Relaxed surfaces of BAs (P63mc)

Miller indices refer to the conventional cell with roughly a = 3.4 Å, c = 5.5 Å. A slab's termination, or an adsorbate's site, needn't be the most stable one. Unless it was free, the lattice is the bulk crystal's, which may come from another functional.

A (10-10) slab (6 As and 6 B atoms), relaxed in r2SCAN:
12
Lattice="3.366 0 0 0 5.574 0 0 0 20.6818" pbc="T T F"
As 1.683 2.063 6.875
B 1.683 0.174 7.328
B 0 2.738 7.872
As 0 4.812 7.874
As 0 2.058 9.844
B 0 5.556 9.879
B 1.683 2.769 10.803
As 1.683 4.845 10.838
As 1.683 2.025 12.808
B 1.683 5.525 12.81
B 0 2.961 13.353
As 0 4.85 13.807

A (10-10) slab with CO added as an adsorbate (12 As, 12 B, 1 C and 1 O atoms), relaxed in r2SCAN with the first 12 atoms held:
26
Lattice="3.366 5.574 0 -3.366 5.574 0 0 0 20.6818" pbc="T T F"
As -1.683 7.637 5.625
As 1.683 7.637 5.625
B -1.683 5.748 6.078
B 1.683 5.748 6.078
B 0 2.738 6.622
As 0 4.812 6.624
B 0 8.312 6.622
As 0 10.386 6.624
As 0 2.058 8.594
B 0 5.556 8.629
As 0 7.632 8.594
B 0 11.13 8.629
As -1.677 4.847 9.59
As 1.677 4.847 9.59
B -1.69 8.342 9.56
B 1.69 8.342 9.561
As -1.678 7.605 11.523
As 1.678 7.605 11.524
B -1.655 5.521 11.551
B 1.655 5.521 11.552
B 0 8.519 12.123
B 0 2.849 12.434
As 0 10.42 12.518
As 0 4.983 12.685
C 0 2.431 13.866
O -0.001 2.201 14.981
